Relaxed surfaces of HfMnW3O12 (R-3)

Miller indices refer to the conventional cell with roughly a = 9.6 Å, c = 24.4 Å. A slab's termination, or an adsorbate's site, needn't be the most stable one. Unless it was free, the lattice is the bulk crystal's, which may come from another functional.

A (0001) slab with OH added as an adsorbate (1 H, 2 Hf, 2 Mn, 25 O and 6 W atoms, net moment 1 μB), relaxed in r2SCAN with the first 17 atoms held:
36
Lattice="9.6042 0 0 -4.8021 8.3175 0 0 0 22.0808" pbc="T T F"
O 4.684 0.828 6.357
O 6.545 3.643 6.357
O 3.177 3.847 6.357
Mn 0 0 6.729
O 1.909 0.255 6.939
O 8.429 1.526 6.939
O 4.068 6.537 6.939
W 3.586 0.374 7.58
W 7.488 2.919 7.58
W 3.333 5.025 7.58
O -1.002 4.184 8.227
O 1.68 5.358 8.227
O -0.678 7.093 8.227
O 3.674 1.556 8.941
O 6.419 2.403 8.941
O 4.313 4.358 8.941
Hf 0 5.545 9.38
Hf 4.784 2.748 10.193
O 0.483 3.965 10.616
O -1.637 5.922 10.614
O 1.164 6.731 10.645
O 5.41 1.173 11.315
O 3.106 2.946 11.361
O 5.891 3.993 11.394
W -2.917 5.546 11.823
O 5.452 6.855 11.848
W 1.417 7.995 11.915
W 1.446 3.306 11.988
O 7.959 0.008 12.254
O 0.564 1.874 12.617
Mn 0.164 0.039 12.876
O 1.58 4.504 13.191
O 0.621 7.535 13.345
O -2.23 5.429 13.382
H -2.938 7.309 14.191
O -3.445 8.135 14.161

A (0001) slab (2 Hf, 2 Mn, 24 O and 6 W atoms), relaxed in r2SCAN with the first 17 atoms held:
34
Lattice="9.6042 0 0 -4.8021 8.3175 0 0 0 22.0808" pbc="T T F"
O 4.684 0.828 6.357
O 6.545 3.643 6.357
O 3.177 3.847 6.357
Mn 0 0 6.729
O 1.909 0.255 6.939
O 8.429 1.526 6.939
O 4.068 6.537 6.939
W 3.586 0.374 7.58
W 7.488 2.919 7.58
W 3.333 5.025 7.58
O -1.002 4.184 8.227
O 1.68 5.358 8.227
O -0.678 7.093 8.227
O 3.674 1.556 8.941
O 6.419 2.403 8.941
O 4.313 4.358 8.941
Hf 0 5.545 9.38
Hf 4.802 2.773 10.197
O 0.491 3.957 10.634
O -1.612 5.915 10.638
O 1.131 6.763 10.633
O 5.483 1.226 11.349
O 5.806 4.136 11.346
O 3.124 2.958 11.352
W 1.47 3.292 11.996
W -2.684 5.4 11.997
W 1.218 7.945 11.995
O 0.733 1.782 12.64
O -3.627 6.792 12.638
O 2.894 8.063 12.638
Mn 0.001 -0.001 12.851
O 1.624 4.472 13.217
O -1.745 4.674 13.222
O 0.119 7.49 13.217

A (0001) slab (2 Hf, 2 Mn, 24 O and 6 W atoms), relaxed in HSE06+D4 with the first 17 atoms held:
34
Lattice="9.6042 0 0 -4.8021 8.3175 0 0 0 22.0808" pbc="T T F"
O 4.684 0.828 6.357
O 6.545 3.643 6.357
O 3.177 3.847 6.357
Mn 0 0 6.729
O 1.909 0.255 6.939
O 8.429 1.526 6.939
O 4.068 6.537 6.939
W 3.586 0.374 7.58
W 7.488 2.919 7.58
W 3.333 5.025 7.58
O -1.002 4.184 8.227
O 1.68 5.358 8.227
O -0.678 7.093 8.227
O 3.674 1.556 8.941
O 6.419 2.403 8.941
O 4.313 4.358 8.941
Hf 0 5.545 9.38
Hf 4.802 2.773 10.191
O 0.511 3.968 10.63
O -1.621 5.891 10.63
O 1.11 6.776 10.63
O 5.477 1.227 11.344
O 3.126 2.96 11.344
O 5.803 4.13 11.344
W 1.481 3.292 11.984
W -2.691 5.389 11.984
W 1.21 7.954 11.984
O 0.742 1.785 12.601
O -3.627 6.783 12.601
O 2.885 8.067 12.601
Mn 0 0 12.832
O 1.635 4.453 13.213
O -1.763 4.675 13.213
O 0.128 7.507 13.213
